Relaxed surfaces of Ag2Ba3O5 (Pbca)

Miller indices refer to the conventional cell with roughly a = 5.7 Å, b = 11.4 Å, c = 21.6 Å. A slab's termination, or an adsorbate's site, needn't be the most stable one. Unless it was free, the lattice is the bulk crystal's, which may come from another functional.

A (010) slab with OH added as an adsorbate (16 Ag, 24 Ba, 1 H and 41 O atoms, net moment 1 μB), relaxed in r2SCAN with the first 22 atoms held:
82
Lattice="5.7477 0 0 0 21.5895 0 0 0 26.9422" pbc="T T F"
O 0.518 2.063 6.933
O 3.39 8.731 6.933
Ba 1.66 0.101 7.949
Ba 1.529 4.067 7.899
Ba 4.4 6.727 7.901
Ba 4.534 10.693 7.949
Ag 4.577 2.059 7.967
O 4.5 4.084 8.04
O 1.63 6.711 8.041
Ag 1.702 8.736 7.966
Ag 1.812 12.882 7.98
Ag 4.686 19.501 7.981
Ba 4.551 14.899 8.055
O 1.887 14.973 8.095
O 4.762 17.411 8.097
Ba 1.678 17.486 8.056
O 1.708 10.812 8.158
O 4.587 21.571 8.164
O 2.92 2.061 9.137
O 0.046 8.733 9.137
O 5.638 12.913 9.432
O 2.762 19.469 9.433
Ag 1.076 2.08 10.728
Ba 1.071 6.809 10.747
Ag 3.909 8.71 10.698
O 4.069 10.841 10.69
Ag 4.081 12.886 10.712
O 4.151 14.948 10.739
O 1.275 17.443 10.738
Ag 1.211 19.501 10.716
O 1.203 21.549 10.69
Ba 4.007 0.007 10.801
Ba 3.959 3.998 10.75
O 0.936 4.182 10.756
O 3.784 6.595 10.765
Ba 1.118 10.783 10.797
Ba 1.282 14.779 10.878
Ba 4.155 17.602 10.885
O 2.618 12.866 12.06
O 5.492 19.524 12.058
O 2.671 2.064 12.388
O 5.486 8.727 12.377
Ba 1.304 4.017 13.561
Ba 4.161 6.816 13.593
Ba 3.986 10.817 13.642
Ag 4.143 2.091 13.749
O 4.198 4.15 13.697
O 1.281 6.661 13.694
Ag 1.203 8.717 13.723
O 1.189 10.759 13.738
Ag 1.024 12.883 13.742
Ba 3.932 14.793 13.702
O 0.893 14.991 13.67
O 3.769 17.401 13.667
Ba 1.063 17.589 13.698
Ba 1.122 21.542 13.662
O 4.094 0.051 13.767
Ag 3.922 19.513 13.763
O 2.749 8.697 15.01
O 0.03 2.121 15.054
O 2.904 12.871 15.306
O 0.035 19.488 15.289
O 1.717 4.231 16.268
O 4.58 10.804 16.263
O 1.659 21.585 16.254
Ag 1.7 2.11 16.446
Ba 4.549 4.112 16.447
Ba 1.648 6.717 16.399
O 4.744 6.67 16.37
O 4.489 14.894 16.402
O 1.614 17.485 16.399
Ag 4.661 8.742 16.482
Ba 1.644 10.91 16.49
Ag 4.559 12.87 16.478
Ag 1.67 19.509 16.482
Ba 1.518 14.866 16.554
Ba 4.391 17.529 16.553
Ba 4.48 21.512 16.564
O 0.497 12.866 17.516
O 3.345 19.511 17.535
O 3.458 2.164 17.807
H 3.069 1.983 18.668

A (010) slab with OH added as an adsorbate (16 Ag, 24 Ba, 1 H and 41 O atoms, net moment 1 μB), relaxed in r2SCAN with the first 22 atoms held:
82
Lattice="5.7477 0 0 0 21.5895 0 0 0 26.9422" pbc="T T F"
O 0.518 2.063 6.933
O 3.39 8.731 6.933
Ba 1.66 0.101 7.949
Ba 1.529 4.067 7.899
Ba 4.4 6.727 7.901
Ba 4.534 10.693 7.949
Ag 4.577 2.059 7.967
O 4.5 4.084 8.04
O 1.63 6.711 8.041
Ag 1.702 8.736 7.966
Ag 1.812 12.882 7.98
Ag 4.686 19.501 7.981
Ba 4.551 14.899 8.055
O 1.887 14.973 8.095
O 4.762 17.411 8.097
Ba 1.678 17.486 8.056
O 1.708 10.812 8.158
O 4.587 21.571 8.164
O 2.92 2.061 9.137
O 0.046 8.733 9.137
O 5.638 12.913 9.432
O 2.762 19.469 9.433
Ag 1.068 2.078 10.722
Ba 3.952 3.996 10.747
Ba 1.063 6.808 10.745
Ag 3.901 8.709 10.694
O 4.066 10.841 10.688
Ag 4.079 12.885 10.711
O 4.149 14.946 10.738
O 1.274 17.442 10.735
Ag 1.207 19.499 10.713
O 1.198 21.547 10.689
Ba 4.001 0.006 10.8
O 0.926 4.179 10.754
O 3.776 6.593 10.763
Ba 1.114 10.783 10.797
Ba 1.279 14.778 10.877
Ba 4.152 17.6 10.882
O 2.615 12.863 12.058
O 5.487 19.522 12.055
O 2.651 2.062 12.384
O 5.478 8.725 12.376
Ba 1.285 4.016 13.554
Ba 4.149 6.815 13.592
Ba 3.979 10.813 13.641
Ag 4.122 2.087 13.744
O 4.174 4.149 13.698
O 1.268 6.659 13.692
Ag 1.194 8.714 13.721
O 1.183 10.755 13.737
Ag 1.017 12.878 13.739
Ba 3.924 14.789 13.701
O 0.885 14.986 13.668
O 3.759 17.396 13.665
Ba 1.054 17.583 13.695
Ba 1.107 21.537 13.652
O 4.08 0.046 13.758
Ag 3.908 19.508 13.754
O 0.007 2.122 15.047
O 2.739 8.692 15.01
O 2.894 12.865 15.306
O 0.02 19.48 15.282
O 1.631 21.579 16.245
O 1.682 4.232 16.262
O 4.573 10.799 16.264
Ag 1.665 2.107 16.425
Ba 4.519 4.106 16.448
Ba 1.626 6.714 16.395
O 4.722 6.66 16.37
O 4.477 14.889 16.402
O 1.599 17.48 16.396
Ag 4.645 8.736 16.484
Ba 1.634 10.905 16.489
Ag 4.55 12.866 16.479
Ag 1.654 19.505 16.479
Ba 1.508 14.86 16.553
Ba 4.377 17.525 16.553
Ba 4.464 21.503 16.553
O 0.488 12.861 17.516
O 3.329 19.511 17.531
O 3.397 2.15 17.789
H 3.013 1.902 18.634

A (010) slab with O added as an adsorbate (16 Ag, 24 Ba and 41 O atoms), relaxed in r2SCAN with the first 22 atoms held:
81
Lattice="5.7477 0 0 0 21.5895 0 0 0 26.9422" pbc="T T F"
O 0.518 2.063 6.933
O 3.39 8.731 6.933
Ba 1.66 0.101 7.949
Ba 1.529 4.067 7.899
Ba 4.4 6.727 7.901
Ba 4.534 10.693 7.949
Ag 4.577 2.059 7.967
O 4.5 4.084 8.04
O 1.63 6.711 8.041
Ag 1.702 8.736 7.966
Ag 1.812 12.882 7.98
Ag 4.686 19.501 7.981
Ba 4.551 14.899 8.055
O 1.887 14.973 8.095
O 4.762 17.411 8.097
Ba 1.678 17.486 8.056
O 1.708 10.812 8.158
O 4.587 21.571 8.164
O 2.92 2.061 9.137
O 0.046 8.733 9.137
O 5.638 12.913 9.432
O 2.762 19.469 9.433
Ag 1.035 2.077 10.703
O 3.78 6.592 10.747
Ba 1.062 6.807 10.743
Ag 3.908 8.708 10.692
O 4.073 10.84 10.689
Ag 4.08 12.886 10.71
O 4.151 14.948 10.739
O 1.274 17.439 10.739
Ag 1.207 19.498 10.713
O 1.213 21.542 10.702
Ba 3.993 0.017 10.808
Ba 3.927 3.993 10.757
O 0.889 4.188 10.806
Ba 1.121 10.781 10.794
Ba 1.281 14.776 10.873
Ba 4.156 17.606 10.879
O 2.617 12.862 12.056
O 5.49 19.529 12.06
O 2.614 2.072 12.414
O 5.498 8.718 12.368
Ba 1.246 4.003 13.54
Ba 4.164 6.795 13.574
Ba 3.999 10.811 13.629
Ba 1.108 21.558 13.627
O 4.133 4.155 13.732
O 1.303 6.646 13.67
Ag 1.219 8.706 13.708
O 1.193 10.75 13.732
Ag 1.028 12.875 13.738
Ba 3.933 14.781 13.692
O 0.897 14.985 13.665
O 3.769 17.393 13.663
Ba 1.06 17.581 13.685
O 4.1 0.049 13.763
Ag 4.061 2.104 13.788
Ag 3.899 19.507 13.751
O 2.782 8.705 14.983
O 5.603 2.145 15.091
O 2.916 12.856 15.297
O 0.048 19.489 15.299
O 1.876 4.113 16.254
O 4.8 6.647 16.296
O 4.584 10.789 16.263
O 1.727 21.529 16.25
Ag 1.82 1.979 16.37
Ba 1.694 6.772 16.412
Ag 4.698 8.728 16.438
O 4.502 14.874 16.395
O 1.628 17.456 16.394
Ba 1.665 10.902 16.483
Ag 4.575 12.854 16.468
Ba 1.536 14.845 16.545
Ba 4.416 17.488 16.537
Ag 1.708 19.471 16.465
Ba 4.546 21.442 16.501
Ba 4.577 4.177 16.573
O 0.511 12.849 17.507
O 3.39 19.481 17.506
O 2.145 4.552 17.653

A (010) slab with O added as an adsorbate (16 Ag, 24 Ba and 41 O atoms), relaxed in r2SCAN with the first 22 atoms held:
81
Lattice="5.7477 0 0 0 21.5895 0 0 0 26.9422" pbc="T T F"
O 0.518 2.063 6.933
O 3.39 8.731 6.933
Ba 1.66 0.101 7.949
Ba 1.529 4.067 7.899
Ba 4.4 6.727 7.901
Ba 4.534 10.693 7.949
Ag 4.577 2.059 7.967
O 4.5 4.084 8.04
O 1.63 6.711 8.041
Ag 1.702 8.736 7.966
Ag 1.812 12.882 7.98
Ag 4.686 19.501 7.981
Ba 4.551 14.899 8.055
O 1.887 14.973 8.095
O 4.762 17.411 8.097
Ba 1.678 17.486 8.056
O 1.708 10.812 8.158
O 4.587 21.571 8.164
O 2.92 2.061 9.137
O 0.046 8.733 9.137
O 5.638 12.913 9.432
O 2.762 19.469 9.433
Ag 1.075 2.077 10.717
Ba 3.957 4.001 10.745
O 0.933 4.178 10.747
Ba 1.065 6.812 10.747
Ag 3.903 8.709 10.7
O 4.068 10.841 10.692
Ag 4.079 12.885 10.712
O 4.149 14.947 10.738
O 1.271 17.444 10.734
Ag 1.205 19.499 10.709
O 1.199 21.548 10.685
Ba 4.003 0.006 10.799
O 3.779 6.593 10.763
Ba 1.114 10.782 10.801
Ba 1.278 14.777 10.878
Ba 4.149 17.6 10.884
O 5.48 19.521 12.049
O 2.614 12.863 12.058
O 2.677 2.062 12.384
O 5.478 8.723 12.382
Ba 1.283 4.018 13.526
Ba 4.152 6.81 13.61
Ba 3.975 10.813 13.649
Ba 1.092 21.536 13.633
O 4.086 0.054 13.745
Ag 4.122 2.087 13.747
O 4.169 4.144 13.684
O 1.268 6.655 13.701
Ag 1.189 8.712 13.735
O 1.181 10.756 13.743
Ag 1.015 12.881 13.742
Ba 3.922 14.795 13.701
O 0.886 14.991 13.667
O 3.756 17.408 13.668
Ba 1.05 17.59 13.688
Ag 3.915 19.523 13.772
O 0.061 2.13 14.992
O 2.722 8.683 15.037
O 2.889 12.877 15.306
O 0.019 19.491 15.271
O 1.581 0.044 16.207
Ag 1.669 2.096 16.341
O 1.674 4.144 16.253
O 4.568 10.816 16.263
Ba 1.622 6.676 16.387
O 4.742 6.682 16.367
O 4.473 14.907 16.393
O 1.589 17.51 16.387
Ba 4.526 4.065 16.477
Ag 4.65 8.75 16.49
Ba 1.631 10.912 16.498
Ag 4.546 12.881 16.475
Ba 1.503 14.874 16.549
Ag 1.645 19.525 16.474
Ba 4.373 17.546 16.552
Ba 4.45 21.551 16.639
O 3.297 2.123 17.399
O 0.487 12.881 17.507
O 3.302 19.514 17.539

A (010) slab with O2H added as an adsorbate (16 Ag, 24 Ba, 1 H and 42 O atoms, net moment 1 μB), relaxed in r2SCAN with the first 22 atoms held:
83
Lattice="5.7477 0 0 0 21.5895 0 0 0 26.9422" pbc="T T F"
O 0.518 2.063 6.933
O 3.39 8.731 6.933
Ba 1.66 0.101 7.949
Ba 1.529 4.067 7.899
Ba 4.4 6.727 7.901
Ba 4.534 10.693 7.949
Ag 4.577 2.059 7.967
O 4.5 4.084 8.04
O 1.63 6.711 8.041
Ag 1.702 8.736 7.966
Ag 1.812 12.882 7.98
Ag 4.686 19.501 7.981
Ba 4.551 14.899 8.055
O 1.887 14.973 8.095
O 4.762 17.411 8.097
Ba 1.678 17.486 8.056
O 1.708 10.812 8.158
O 4.587 21.571 8.164
O 2.92 2.061 9.137
O 0.046 8.733 9.137
O 5.638 12.913 9.432
O 2.762 19.469 9.433
Ag 1.062 2.077 10.721
Ba 3.948 3.995 10.749
Ba 1.063 6.806 10.745
Ag 3.902 8.709 10.693
O 4.07 10.841 10.691
Ag 4.08 12.885 10.712
O 4.15 14.946 10.74
O 1.276 17.441 10.737
Ag 1.208 19.498 10.715
O 1.198 21.545 10.69
Ba 3.998 0.005 10.801
O 0.922 4.18 10.759
O 3.776 6.592 10.761
Ba 1.114 10.78 10.799
Ba 1.279 14.777 10.877
Ba 4.152 17.599 10.882
O 2.615 12.863 12.058
O 5.488 19.518 12.058
O 2.64 2.062 12.388
O 5.48 8.721 12.377
Ba 1.279 4.009 13.563
Ba 4.149 6.812 13.592
Ba 3.98 10.81 13.638
Ba 1.104 21.538 13.648
O 4.076 0.04 13.746
O 4.161 4.146 13.711
O 1.27 6.651 13.699
Ag 1.194 8.708 13.727
O 1.188 10.751 13.733
Ag 1.018 12.875 13.74
Ba 3.923 14.785 13.699
O 0.885 14.984 13.67
O 3.758 17.394 13.666
Ba 1.05 17.582 13.695
Ag 4.107 2.083 13.752
Ag 3.903 19.505 13.754
O 2.739 8.688 15.017
O 5.731 2.106 15.052
O 2.898 12.859 15.305
O 0.012 19.494 15.295
O 1.679 21.576 16.237
O 1.676 4.213 16.285
O 4.592 10.796 16.259
Ag 1.649 2.098 16.443
Ba 1.631 6.704 16.403
O 4.729 6.653 16.362
O 4.475 14.884 16.402
O 1.592 17.478 16.392
Ba 4.524 4.108 16.456
Ag 4.649 8.73 16.476
Ba 1.636 10.902 16.489
Ag 4.553 12.862 16.478
Ba 1.509 14.856 16.549
Ba 4.375 17.516 16.547
Ag 1.654 19.502 16.478
Ba 4.47 21.489 16.562
O 0.49 12.861 17.518
O 3.33 19.496 17.527
O 3.373 2.018 17.839
O 3.462 3.075 18.828
H 2.817 2.786 19.486

A (010) slab with O2H added as an adsorbate (16 Ag, 24 Ba, 1 H and 42 O atoms, net moment 1 μB), relaxed in r2SCAN with the first 22 atoms held:
83
Lattice="5.7477 0 0 0 21.5895 0 0 0 26.9422" pbc="T T F"
O 0.518 2.063 6.933
O 3.39 8.731 6.933
Ba 1.66 0.101 7.949
Ba 1.529 4.067 7.899
Ba 4.4 6.727 7.901
Ba 4.534 10.693 7.949
Ag 4.577 2.059 7.967
O 4.5 4.084 8.04
O 1.63 6.711 8.041
Ag 1.702 8.736 7.966
Ag 1.812 12.882 7.98
Ag 4.686 19.501 7.981
Ba 4.551 14.899 8.055
O 1.887 14.973 8.095
O 4.762 17.411 8.097
Ba 1.678 17.486 8.056
O 1.708 10.812 8.158
O 4.587 21.571 8.164
O 2.92 2.061 9.137
O 0.046 8.733 9.137
O 5.638 12.913 9.432
O 2.762 19.469 9.433
Ag 1.025 2.086 10.691
Ba 3.934 3.984 10.741
O 3.794 6.611 10.736
Ba 1.074 6.8 10.744
Ag 3.933 8.715 10.709
O 4.076 10.837 10.729
Ag 4.082 12.884 10.715
O 4.15 14.941 10.735
O 1.277 17.437 10.74
Ag 1.205 19.499 10.711
O 1.195 21.544 10.687
Ba 3.988 0.012 10.799
O 0.901 4.204 10.758
Ba 1.121 10.787 10.803
Ba 1.287 14.782 10.885
Ba 4.157 17.609 10.877
O 2.618 12.849 12.064
O 5.49 19.523 12.057
O 2.599 2.071 12.375
O 5.509 8.74 12.384
Ba 4.144 6.775 13.522
Ba 1.269 3.991 13.588
Ba 3.983 10.857 13.649
Ba 1.111 21.579 13.64
O 4.061 0.043 13.73
Ag 4.066 2.084 13.716
O 4.137 4.137 13.681
O 1.305 6.662 13.697
Ag 1.226 8.726 13.747
Ba 3.958 14.806 13.68
O 0.932 15 13.66
O 3.78 17.401 13.669
Ba 1.068 17.608 13.697
Ag 3.901 19.51 13.744
O 1.13 10.767 13.807
Ag 1.051 12.888 13.784
O 5.613 2.11 15.002
O 2.88 8.729 15.005
O 2.974 12.858 15.261
O 0.036 19.535 15.306
O 4.57 6.546 16.197
O 1.724 0.018 16.261
Ag 4.532 8.658 16.331
O 4.534 14.909 16.342
Ba 4.492 4.083 16.391
O 1.831 4.172 16.355
Ba 1.621 6.716 16.448
O 1.625 17.513 16.395
Ag 1.769 2.087 16.472
Ag 4.595 12.89 16.47
Ba 1.557 14.884 16.519
Ag 1.695 19.536 16.473
Ba 4.518 21.496 16.493
Ba 4.412 17.539 16.553
O 4.532 10.795 16.658
Ba 1.749 10.9 16.664
O 0.523 12.92 17.505
O 3.382 19.535 17.506
O 0.436 8.711 17.703
H 5.257 10.36 18.003
O 0.104 9.782 18.615

A (010) slab (16 Ag, 24 Ba and 40 O atoms), relaxed in r2SCAN with the first 22 atoms held:
80
Lattice="5.7477 0 0 0 21.5895 0 0 0 26.9422" pbc="T T F"
O 0.518 2.063 6.933
O 3.39 8.731 6.933
Ba 1.66 0.101 7.949
Ba 1.529 4.067 7.899
Ba 4.4 6.727 7.901
Ba 4.534 10.693 7.949
Ag 4.577 2.059 7.967
O 4.5 4.084 8.04
O 1.63 6.711 8.041
Ag 1.702 8.736 7.966
Ag 1.812 12.882 7.98
Ag 4.686 19.501 7.981
Ba 4.551 14.899 8.055
O 1.887 14.973 8.095
O 4.762 17.411 8.097
Ba 1.678 17.486 8.056
O 1.708 10.812 8.158
O 4.587 21.571 8.164
O 2.92 2.061 9.137
O 0.046 8.733 9.137
O 5.638 12.913 9.432
O 2.762 19.469 9.433
Ag 1.035 2.081 10.694
Ba 3.94 3.991 10.744
Ba 1.066 6.802 10.744
Ag 3.907 8.713 10.695
O 4.075 10.842 10.693
Ag 4.083 12.887 10.713
O 4.155 14.947 10.741
O 1.28 17.437 10.744
Ag 1.209 19.497 10.715
O 1.2 21.542 10.695
Ba 3.994 0.013 10.799
O 0.904 4.195 10.764
O 3.775 6.599 10.767
Ba 1.121 10.78 10.8
Ba 1.285 14.78 10.879
Ba 4.159 17.604 10.88
O 2.622 12.866 12.062
O 5.495 19.52 12.064
O 2.621 2.068 12.379
O 5.494 8.723 12.381
Ba 1.284 3.982 13.564
Ba 4.158 6.808 13.566
Ba 3.995 10.807 13.642
Ba 1.12 21.573 13.644
O 4.074 0.045 13.745
Ag 4.082 2.089 13.728
O 4.154 4.151 13.701
O 1.273 6.64 13.71
Ag 1.206 8.701 13.733
O 1.21 10.746 13.737
Ag 1.035 12.875 13.748
Ba 3.94 14.787 13.702
O 0.903 14.988 13.682
O 3.779 17.393 13.679
Ba 1.066 17.595 13.701
Ag 3.908 19.506 13.748
O 5.634 2.116 15.013
O 2.758 8.674 15.018
O 2.92 12.853 15.308
O 0.044 19.527 15.307
O 1.719 0.013 16.272
O 1.888 4.175 16.347
O 4.612 10.778 16.267
Ba 4.552 4.102 16.388
O 4.753 6.613 16.355
Ba 1.678 6.686 16.392
O 4.495 14.879 16.407
O 1.624 17.502 16.403
Ag 1.807 2.085 16.46
Ag 4.677 8.704 16.462
Ba 1.658 10.897 16.492
Ag 4.576 12.854 16.479
Ba 1.531 14.86 16.547
Ba 4.404 17.521 16.547
Ag 1.701 19.527 16.478
Ba 4.532 21.485 16.492
O 0.516 12.857 17.513
O 3.389 19.525 17.511
